Relaxed point defects in SnTi3O8 (Cmmm)

Each is one defect in a periodic cell, named by the atoms that it adds and removes. Nearby atoms may have rearranged, and its site needn't be the most stable one. Unless it was free, the lattice is the bulk crystal's, which may come from another functional.

Sn in place of one O atom (O63Sn9Ti24, charge +4), relaxed in r2SCAN:
96
Lattice="6.5607 -6.5596 -6.0392 6.5607 6.5596 -6.0392 6.5607 -6.5596 6.0392" pbc="T T T"
O 13.154 -1.261 -10.415
O 14.45 -3.218 -9.061
O 10.987 0.057 -9.062
Ti 12.72 0.353 -9.062
O 13.15 -1.261 -7.711
O 9.82 -4.587 -7.619
O 16.436 -4.612 -7.562
O 9.823 -1.943 -7.635
O 9.807 1.974 -7.605
Ti 13.024 -3.343 -7.531
Ti 9.783 0.007 -7.491
Sn 9.82 -3.262 -6.063
O 11.86 -3.255 -6.053
O 14.326 -3.244 -6.067
O 11.093 -0.023 -6.072
O 8.678 -6.573 -5.995
O 17.656 -6.584 -6.012
O 7.788 -3.242 -6.03
Sn 6.625 0.001 -6.039
O 8.623 -0.014 -6.002
O 7.765 3.315 -6.02
Ti 10.142 -6.447 -4.669
Ti 16.348 -6.553 -4.596
Ti 6.465 3.217 -4.559
O 13.091 -7.865 -4.466
O 6.586 -5.214 -4.507
O 13.079 -5.246 -4.485
O 9.84 -4.597 -4.476
O 16.367 -4.586 -4.481
Ti 13.108 -3.261 -4.48
Ti 6.51 -3.196 -4.523
O 9.856 -1.98 -4.464
O 13.136 -1.304 -4.459
Ti 9.865 -0.06 -4.481
O 6.598 1.324 -4.456
O 9.873 1.948 -4.524
O 6.577 -1.291 -4.446
O 14.403 -9.824 -3.022
Ti 16.384 -9.833 -3.023
Sn 8.32 -7.798 -3.022
O 11.071 -6.523 -3.025
Ti 13.224 -6.542 -3.023
O 15.081 -6.543 -3.021
O 5.279 -3.339 -3.023
O 7.847 -3.271 -3.023
Ti 9.757 -3.272 -3.023
O 11.838 -3.274 -3.024
O 14.386 -3.295 -3.024
Ti 16.364 -3.31 -3.022
O 4.565 0.025 -3.019
Ti 6.472 0.023 -3.022
O 8.613 0.004 -3.022
O 11.146 0.03 -3.024
Ti 10.071 2.993 -3.023
O 5.276 3.266 -3.024
O 9.848 -8.51 -1.633
O 13.088 -7.865 -1.579
O 13.076 -5.246 -1.56
O 9.837 -4.6 -1.572
Ti 13.105 -3.261 -1.572
O 3.275 -1.953 -1.604
O 9.857 -1.981 -1.581
O 6.58 -1.292 -1.598
O 13.136 -1.304 -1.588
Ti 9.864 -0.063 -1.568
Ti 3.213 0.001 -1.578
O 6.6 1.324 -1.589
Ti 13.177 -9.826 -1.51
O 6.586 -5.213 -1.538
Ti 6.511 -3.196 -1.524
Ti 10.151 -6.449 -1.386
O 4.602 0.01 -0.12
Sn 9.807 -9.792 0.004
O 11.874 -9.804 0.003
Sn 6.603 -6.587 -0.005
O 8.676 -6.575 -0.047
Sn 9.819 -3.265 0.017
O 11.859 -3.254 0.006
Sn 3.246 -3.231 -0.01
O 5.313 -3.243 -0.009
O 7.788 -3.243 -0.016
Sn 0.046 -0.026 -0.002
Sn 6.627 0.002 -0.005
O 8.625 -0.015 -0.045
O 11.161 -6.547 0.114
Ti 6.615 -3.267 1.502
O 9.837 -8.511 1.597
Ti 9.764 -6.561 1.559
O 6.594 -5.246 1.554
O 9.82 -4.588 1.574
O 3.284 -1.95 1.628
O 9.822 -1.944 1.589
Ti 6.534 -6.516 3.017
O 8.556 -6.547 3.016
O 5.324 -3.33 3.016
O 6.593 -5.246 4.478

Sn in place of one O atom (O63Sn9Ti24, charge +6), loosely relaxed in r2SCAN:
96
Lattice="6.5607 -6.5596 -6.0392 6.5607 6.5596 -6.0392 6.5607 -6.5596 6.0392" pbc="T T T"
O 13.028 -1.314 -10.605
O 11.816 -3.227 -9.057
O 14.381 -3.226 -9.106
Ti 12.793 -0.346 -9.063
O 11.035 -0.049 -9.073
O 16.437 -4.585 -7.669
O 9.767 1.962 -7.675
O 9.7 -4.57 -7.62
Ti 13.121 -3.323 -7.626
O 9.736 -1.992 -7.572
O 13.053 -1.343 -7.559
Ti 9.714 0.056 -7.58
Sn 6.602 -6.472 -6.067
O 11.105 -6.459 -6.08
O 17.656 -6.471 -6.051
Sn 10.018 -3.341 -6.082
O 14.418 -3.266 -6.103
Sn 16.45 -3.336 -6.05
O 11.1 0.068 -6.092
Sn 9.787 3.233 -6.093
O 8.639 -6.566 -6
Sn 13.144 -6.47 -6.038
O 11.979 -3.351 -6.048
O 8.606 0.042 -6.041
O 7.754 3.291 -6.033
Ti 9.976 -6.755 -4.617
Ti 16.308 -6.511 -4.579
Ti 13.275 -3.274 -4.599
O 9.816 -1.948 -4.624
Ti 9.949 0.051 -4.588
Ti 6.416 3.253 -4.552
O 13.101 -7.851 -4.524
O 16.412 -4.589 -4.454
O 6.513 -1.273 -4.533
O 13.162 -1.291 -4.52
O 6.563 1.335 -4.481
O 9.802 1.959 -4.485
O 6.66 -5.154 -4.435
O 13.185 -5.203 -4.445
O 9.684 -4.509 -4.429
Ti 6.152 -3.08 -4.37
Ti 16.286 -9.716 -3.058
O 8.588 -6.799 -3.054
O 11.14 -6.556 -3.055
Ti 13.113 -6.61 -3.062
O 15.102 -6.591 -3.053
Sn 8.189 -4.896 -3.06
O 11.915 -3.199 -3.082
O 7.681 -3.007 -3.085
Ti 10.184 -2.883 -3.055
O 11.13 -0.078 -3.068
Ti 6.721 0.07 -3.061
Ti 9.688 3.223 -3.072
O 14.4 -3.209 -3.033
Ti 16.269 -3.168 -3.03
Ti 13.191 -0.081 -3.048
O 4.54 0.045 -3.028
O 8.571 -0.022 -3.043
O 5.154 -3.251 -2.903
Ti 12.905 -9.848 -1.783
O 9.738 -4.51 -1.763
O 6.651 -5.257 -1.728
O 9.967 -8.593 -1.585
O 13.145 -7.897 -1.571
O 13.145 -5.213 -1.64
O 3.249 -1.948 -1.565
O 13.125 -1.279 -1.581
O 6.493 -1.229 -1.564
Ti 3.284 0.04 -1.596
O 6.603 1.336 -1.625
Ti 9.988 -6.75 -1.497
Ti 13.178 -3.291 -1.498
O 9.882 -1.92 -1.518
Ti 9.935 0.049 -1.546
Ti 6.417 -3.049 -1.44
O 8.664 -6.555 -0.085
Sn 13.142 -6.504 -0.058
O 7.763 -3.27 -0.088
O 11.847 -3.338 -0.054
O 8.617 0.039 -0.059
O 12 -9.884 -0.043
Sn 6.624 -6.492 -0.033
O 11.113 -6.481 -0.03
O 5.27 -3.306 -0.012
Sn 9.804 -3.332 -0.036
Ti 6.6 -3.312 1.448
O 9.97 -8.543 1.521
Ti 9.881 -6.497 1.546
O 3.332 -2.026 1.518
O 9.808 -1.969 1.521
O 6.584 -5.22 1.552
O 9.799 -4.575 1.571
O 5.227 -3.291 2.887
O 8.574 -6.595 2.97
O 7.778 -3.225 2.969
O 6.627 -5.186 4.429

Sn in place of one O atom (O63Sn9Ti24, charge +3, atomic moments summing to 0.8 μB), loosely relaxed in r2SCAN:
96
Lattice="6.5607 -6.5596 -6.0392 6.5607 6.5596 -6.0392 6.5607 -6.5596 6.0392" pbc="T T T"
O 13.191 -1.351 -10.481
Ti 16.342 -3.246 -9.058
O 11.133 -0.079 -9.064
Ti 13.084 -0.082 -9.078
O 11.826 -3.287 -9.037
O 14.399 -3.295 -9.034
O 9.861 1.911 -7.666
O 9.806 -4.646 -7.621
O 16.414 -4.641 -7.646
O 9.828 -2.012 -7.599
O 13.145 -1.336 -7.578
Ti 9.868 -0.04 -7.559
Ti 13.137 -3.266 -7.533
O 11.007 -6.55 -6.038
O 7.749 -3.375 -6.039
Sn 16.41 -3.351 -6.04
Sn 9.812 -3.343 -6.039
O 11.877 -3.308 -6.04
O 14.365 -3.342 -6.04
O 8.621 0.002 -6.04
O 11.079 -0.012 -6.04
Sn 6.564 0.076 -6.04
Sn 9.904 3.098 -6.04
O 7.84 3.412 -6.043
O 13.086 -7.859 -4.46
Ti 16.346 -6.573 -4.501
O 13.089 -5.258 -4.456
O 9.809 -4.645 -4.456
Ti 13.138 -3.265 -4.545
O 9.828 -2.011 -4.48
O 6.565 -1.269 -4.507
O 13.145 -1.336 -4.503
Ti 9.876 -0.044 -4.519
O 6.628 1.337 -4.453
O 16.415 -4.642 -4.435
Ti 6.622 -3.114 -4.369
O 9.859 1.913 -4.415
Ti 6.449 3.216 -4.431
Ti 10.081 -6.527 -4.313
O 6.605 -5.142 -4.17
O 14.422 -9.753 -3.06
Ti 13.224 -6.565 -3.07
O 4.637 -0.02 -3.131
O 11.849 -9.767 -3.047
Ti 16.392 -9.805 -3.038
O 8.646 -6.632 -3.035
O 15.123 -6.612 -3
Ti 9.835 -3.252 -3.003
O 11.827 -3.286 -3.043
O 14.401 -3.294 -3.045
O 5.29 -3.207 -2.993
O 7.862 -3.193 -2.98
Ti 16.352 -3.238 -3.022
O 8.564 -0.053 -3.039
O 11.133 -0.076 -3.016
Ti 13.101 -0.079 -3.005
Ti 6.668 -0.004 -2.972
O 11.201 -6.578 -2.907
Ti 13.179 -9.673 -1.672
Ti 3.53 0.038 -1.711
O 6.594 -5.253 -1.559
O 13.187 -5.222 -1.587
O 9.821 -4.613 -1.592
Ti 13.017 -3.345 -1.611
O 9.865 -1.995 -1.571
O 13.188 -1.35 -1.601
O 6.526 -1.3 -1.581
O 6.524 1.301 -1.584
O 9.874 -8.572 -1.543
O 13.127 -7.829 -1.533
Ti 9.8 -6.573 -1.484
Ti 6.551 -3.345 -1.506
O 3.249 -1.999 -1.512
Ti 9.795 -0.019 -1.544
Sn 12.66 -12.101 0
O 11.908 -10.133 -0.002
Sn 6.556 -6.555 -0.002
O 8.603 -6.59 0.002
O 11.086 -6.535 -0.002
O 5.342 -3.314 -0.001
Sn 9.834 -3.319 -0.001
O 11.897 -3.336 0
O 7.799 -3.247 0
Sn 1.402 -1.06 -0.004
Sn 6.531 -0.014 -0.001
O 8.571 -0.022 -0.001
O 10.991 -0.024 0
O 9.875 -8.573 1.541
Ti 9.801 -6.568 1.496
Ti 6.549 -3.345 1.505
O 3.242 -1.997 1.509
O 6.594 -5.253 1.556
O 9.823 -4.614 1.591
O 9.863 -1.995 1.57
O 8.643 -6.633 3.033
O 6.607 -5.142 4.169

Sn in place of one O atom (O63Sn9Ti24, charge +5, atomic moments summing to 0.7 μB), relaxed in r2SCAN:
96
Lattice="6.5607 -6.5596 -6.0392 6.5607 6.5596 -6.0392 6.5607 -6.5596 6.0392" pbc="T T T"
O 13.228 -1.22 -10.379
O 11.843 -3.27 -9.063
O 10.986 0.058 -9.062
Ti 12.704 0.368 -9.062
O 13.228 -1.219 -7.747
O 9.827 -4.583 -7.621
O 9.815 -1.938 -7.637
O 9.801 1.975 -7.608
O 16.457 -4.611 -7.544
Ti 13.012 -3.401 -7.526
Ti 9.781 0.002 -7.488
Sn 9.812 -3.257 -6.067
O 11.854 -3.242 -6.06
O 14.318 -3.245 -6.078
O 11.108 -0.034 -6.086
O 8.691 -6.563 -5.992
O 17.67 -6.594 -5.996
O 7.78 -3.235 -6.03
Sn 6.639 -0.009 -6.047
O 8.633 -0.008 -5.995
O 7.758 3.314 -6.008
Ti 10.163 -6.427 -4.698
Ti 16.347 -6.557 -4.601
Ti 6.454 3.159 -4.563
O 13.079 -7.861 -4.459
O 6.609 -5.208 -4.506
O 13.059 -5.244 -4.488
O 9.832 -4.593 -4.478
O 16.361 -4.584 -4.48
Ti 13.095 -3.251 -4.478
Ti 6.492 -3.204 -4.527
O 9.857 -1.978 -4.465
O 13.143 -1.298 -4.464
Ti 9.878 -0.07 -4.483
O 6.586 1.306 -4.463
O 9.895 1.949 -4.542
O 6.584 -1.294 -4.447
O 14.401 -9.819 -3.023
Sn 8.302 -7.937 -3.024
O 11.019 -6.523 -3.024
Ti 13.227 -6.524 -3.023
O 15.076 -6.534 -3.021
O 5.274 -3.35 -3.024
O 7.843 -3.263 -3.023
Ti 9.731 -3.266 -3.023
O 11.838 -3.264 -3.023
O 14.377 -3.295 -3.024
Ti 16.339 -3.321 -3.024
O 4.57 0.018 -3.022
Ti 6.484 -0.016 -3.023
O 8.622 0.012 -3.022
O 11.151 0.041 -3.023
Ti 10.094 2.943 -3.024
O 7.883 3.239 -3.023
O 9.8 -8.481 -1.652
O 13.079 -7.861 -1.587
O 13.057 -5.245 -1.557
O 9.831 -4.594 -1.568
Ti 13.092 -3.252 -1.572
O 9.858 -1.979 -1.58
O 3.269 -1.948 -1.603
O 6.585 -1.295 -1.598
O 13.144 -1.298 -1.583
Ti 9.873 -0.071 -1.567
Ti 3.216 -0.002 -1.584
O 6.587 1.306 -1.582
Ti 13.184 -9.816 -1.509
O 6.608 -5.208 -1.54
Ti 6.492 -3.204 -1.522
Ti 10.166 -6.428 -1.351
O 8.691 -6.563 -0.053
O 4.616 0.014 -0.132
O 8.633 -0.009 -0.05
Sn 9.794 -9.788 0.01
O 11.861 -9.789 0
Sn 6.617 -6.572 0
Sn 9.812 -3.258 0.022
Sn 3.234 -3.23 -0.018
O 5.301 -3.23 -0.007
O 7.78 -3.236 -0.017
O 11.854 -3.242 0.013
Sn 0.058 -0.013 -0.007
Sn 6.64 -0.009 0.002
O 11.177 -6.544 0.126
Ti 6.623 -3.257 1.5
O 9.83 -8.507 1.595
Ti 9.772 -6.562 1.573
O 6.594 -5.237 1.558
O 9.827 -4.583 1.576
O 3.24 -1.923 1.644
O 9.813 -1.938 1.592
Ti 6.54 -6.507 3.016
O 8.559 -6.54 3.016
O 5.321 -3.317 3.016
Ti 9.819 -3.277 3.016
O 6.595 -5.237 4.475
